Relaxed surfaces of Ni5Nb4O15 (P-3)

Miller indices refer to the conventional cell with roughly a = 5.1 Å, c = 22.6 Å. A slab's termination, or an adsorbate's site, needn't be the most stable one. Unless it was free, the lattice is the bulk crystal's, which may come from another functional.

A (0001) slab (8 Nb, 10 Ni and 30 O atoms), relaxed in r2SCAN:
48
Lattice="5.0468 0 0 -2.5234 4.3706 0 0 0 37.4127" pbc="T T F"
Ni 2.523 1.457 7.887
O 0.748 1.45 8.376
O -1.641 2.998 8.376
O 0.893 4.293 8.376
Nb 0 0 9.368
Ni 0 2.914 9.559
O 1.658 0.083 10.624
O 4.146 1.394 10.624
O 1.766 2.893 10.624
Nb 2.523 1.457 11.659
O 3.245 0.005 12.953
O 0.905 1.558 12.953
O 3.42 2.807 12.953
Ni 0 0 13.852
Nb 0 2.914 13.987
O -0.701 1.4 15.222
O 1.662 3.064 15.222
O -0.961 4.278 15.222
Ni 2.523 1.457 16.12
Nb 0 0 16.651
O 3.358 0.1 17.535
O 0.931 1.413 17.535
O 3.281 2.858 17.535
Ni 0 2.914 18.539
Ni 2.523 1.457 18.876
O -0.758 1.513 19.879
O 1.592 2.958 19.879
O -0.834 4.271 19.879
Nb 0 0 20.763
Ni 0 2.914 21.295
O 3.484 0.093 22.193
O 0.862 1.307 22.193
O 3.224 2.971 22.193
Nb 2.523 1.457 23.428
Ni 0 0 23.562
O -0.897 1.563 24.461
O 1.618 2.812 24.461
O -0.721 4.366 24.461
Nb 0 2.914 25.755
O 0.757 1.477 26.79
O -1.622 2.976 26.79
O 0.865 4.288 26.79
Ni 2.523 1.457 27.855
Nb 0 0 28.047
O 1.63 0.077 29.038
O 4.165 1.373 29.038
O 1.775 2.92 29.038
Ni 0 2.914 29.526

A (0001) slab with OH added as an adsorbate (1 H, 8 Nb, 10 Ni and 31 O atoms, net moment 1 μB), relaxed in r2SCAN with the first 39 atoms held:
50
Lattice="5.0468 0 0 -2.5234 4.3706 0 0 0 37.4127" pbc="T T F"
Ni 2.523 1.457 6.637
O 0.748 1.45 7.126
O -1.641 2.998 7.126
O 0.893 4.293 7.126
Nb 0 0 8.118
Ni 0 2.914 8.309
O 1.658 0.083 9.374
O 4.146 1.394 9.374
O 1.766 2.893 9.374
Nb 2.523 1.457 10.409
O 3.245 0.005 11.703
O 0.905 1.558 11.703
O 3.42 2.807 11.703
Ni 0 0 12.602
Nb 0 2.914 12.737
O -0.701 1.4 13.972
O 1.662 3.064 13.972
O -0.961 4.278 13.972
Ni 2.523 1.457 14.87
Nb 0 0 15.401
O 3.358 0.1 16.285
O 0.931 1.413 16.285
O 3.281 2.858 16.285
Ni 0 2.914 17.289
Ni 2.523 1.457 17.626
O -0.758 1.513 18.629
O 1.592 2.958 18.629
O -0.834 4.271 18.629
Nb 0 0 19.513
Ni 0 2.914 20.045
O 3.484 0.093 20.943
O 0.862 1.307 20.943
O 3.224 2.971 20.943
Nb 2.523 1.457 22.178
Ni 0 0 22.312
O -0.897 1.563 23.211
O 1.618 2.812 23.211
O -0.721 4.366 23.211
Nb 0 2.914 24.505
O 0.765 1.466 25.519
O -1.64 2.986 25.522
O 0.861 4.3 25.532
Ni 2.527 1.468 26.595
Nb 5.04 0 26.794
O -0.811 1.478 27.713
O 1.726 2.903 27.743
O 1.638 0.035 27.75
Ni 0.021 2.948 28.507
H 2.697 0.393 29.892
O 0.534 3.867 29.918

A (0001) slab with OH added as an adsorbate (1 H, 8 Nb, 10 Ni and 31 O atoms, net moment 1 μB), relaxed in r2SCAN with the first 39 atoms held:
50
Lattice="5.0468 0 0 -2.5234 4.3706 0 0 0 37.4127" pbc="T T F"
Ni 2.523 1.457 6.637
O 0.748 1.45 7.126
O -1.641 2.998 7.126
O 0.893 4.293 7.126
Nb 0 0 8.118
Ni 0 2.914 8.309
O 1.658 0.083 9.374
O 4.146 1.394 9.374
O 1.766 2.893 9.374
Nb 2.523 1.457 10.409
O 3.245 0.005 11.703
O 0.905 1.558 11.703
O 3.42 2.807 11.703
Ni 0 0 12.602
Nb 0 2.914 12.737
O -0.701 1.4 13.972
O 1.662 3.064 13.972
O -0.961 4.278 13.972
Ni 2.523 1.457 14.87
Nb 0 0 15.401
O 3.358 0.1 16.285
O 0.931 1.413 16.285
O 3.281 2.858 16.285
Ni 0 2.914 17.289
Ni 2.523 1.457 17.626
O -0.758 1.513 18.629
O 1.592 2.958 18.629
O -0.834 4.271 18.629
Nb 0 0 19.513
Ni 0 2.914 20.045
O 3.484 0.093 20.943
O 0.862 1.307 20.943
O 3.224 2.971 20.943
Nb 2.523 1.457 22.178
Ni 0 0 22.312
O -0.897 1.563 23.211
O 1.618 2.812 23.211
O -0.721 4.366 23.211
Nb 0 2.914 24.505
O 0.766 1.476 25.531
O -1.635 2.975 25.527
O 0.867 4.303 25.528
Ni 2.52 1.46 26.597
Nb 2.517 4.363 26.794
O 1.657 0.032 27.745
O 4.189 1.421 27.748
O 1.717 2.928 27.751
Ni -0.024 2.912 28.494
O 0.199 2.904 30.25
H -0.627 2.874 30.75

A (0001) slab (8 Nb, 10 Ni and 30 O atoms), relaxed in HSE06+D4 with the first 39 atoms held:
48
Lattice="5.0468 0 0 -2.5234 4.3706 0 0 0 37.4127" pbc="T T F"
Ni 2.523 1.457 6.637
O 0.748 1.45 7.126
O -1.641 2.998 7.126
O 0.893 4.293 7.126
Nb 0 0 8.118
Ni 0 2.914 8.309
O 1.658 0.083 9.374
O 4.146 1.394 9.374
O 1.766 2.893 9.374
Nb 2.523 1.457 10.409
O 3.245 0.005 11.703
O 0.905 1.558 11.703
O 3.42 2.807 11.703
Ni 0 0 12.602
Nb 0 2.914 12.737
O -0.701 1.4 13.972
O 1.662 3.064 13.972
O -0.961 4.278 13.972
Ni 2.523 1.457 14.87
Nb 0 0 15.401
O 3.358 0.1 16.285
O 0.931 1.413 16.285
O 3.281 2.858 16.285
Ni 0 2.914 17.289
Ni 2.523 1.457 17.626
O -0.758 1.513 18.629
O 1.592 2.958 18.629
O -0.834 4.271 18.629
Nb 0 0 19.513
Ni 0 2.914 20.045
O 3.484 0.093 20.943
O 0.862 1.307 20.943
O 3.224 2.971 20.943
Nb 2.523 1.457 22.178
Ni 0 0 22.312
O -0.897 1.563 23.211
O 1.618 2.812 23.211
O -0.721 4.366 23.211
Nb 0 2.914 24.505
O 0.737 1.478 25.518
O -1.612 2.993 25.518
O 0.875 4.27 25.518
Ni 2.523 1.457 26.563
Nb 0 0 26.767
O 1.611 0.078 27.749
O 4.174 1.356 27.749
O 1.785 2.937 27.749
Ni 0 2.914 28.229

A (0001) slab with OH added as an adsorbate (1 H, 8 Nb, 10 Ni and 31 O atoms, net moment 1 μB), relaxed in HSE06+D4 with the first 39 atoms held:
50
Lattice="5.0468 0 0 -2.5234 4.3706 0 0 0 37.4127" pbc="T T F"
Ni 2.523 1.457 6.637
O 0.748 1.45 7.126
O -1.641 2.998 7.126
O 0.893 4.293 7.126
Nb 0 0 8.118
Ni 0 2.914 8.309
O 1.658 0.083 9.374
O 4.146 1.394 9.374
O 1.766 2.893 9.374
Nb 2.523 1.457 10.409
O 3.245 0.005 11.703
O 0.905 1.558 11.703
O 3.42 2.807 11.703
Ni 0 0 12.602
Nb 0 2.914 12.737
O -0.701 1.4 13.972
O 1.662 3.064 13.972
O -0.961 4.278 13.972
Ni 2.523 1.457 14.87
Nb 0 0 15.401
O 3.358 0.1 16.285
O 0.931 1.413 16.285
O 3.281 2.858 16.285
Ni 0 2.914 17.289
Ni 2.523 1.457 17.626
O -0.758 1.513 18.629
O 1.592 2.958 18.629
O -0.834 4.271 18.629
Nb 0 0 19.513
Ni 0 2.914 20.045
O 3.484 0.093 20.943
O 0.862 1.307 20.943
O 3.224 2.971 20.943
Nb 2.523 1.457 22.178
Ni 0 0 22.312
O -0.897 1.563 23.211
O 1.618 2.812 23.211
O -0.721 4.366 23.211
Nb 0 2.914 24.505
O 0.74 1.475 25.51
O -1.624 2.996 25.509
O 0.879 4.282 25.508
Ni 2.521 1.459 26.56
Nb 2.518 4.363 26.761
O 1.639 0.016 27.711
O 4.216 1.412 27.716
O 1.713 2.951 27.716
Ni -0.021 2.914 28.449
O 0.17 2.91 30.197
H -0.655 2.867 30.691
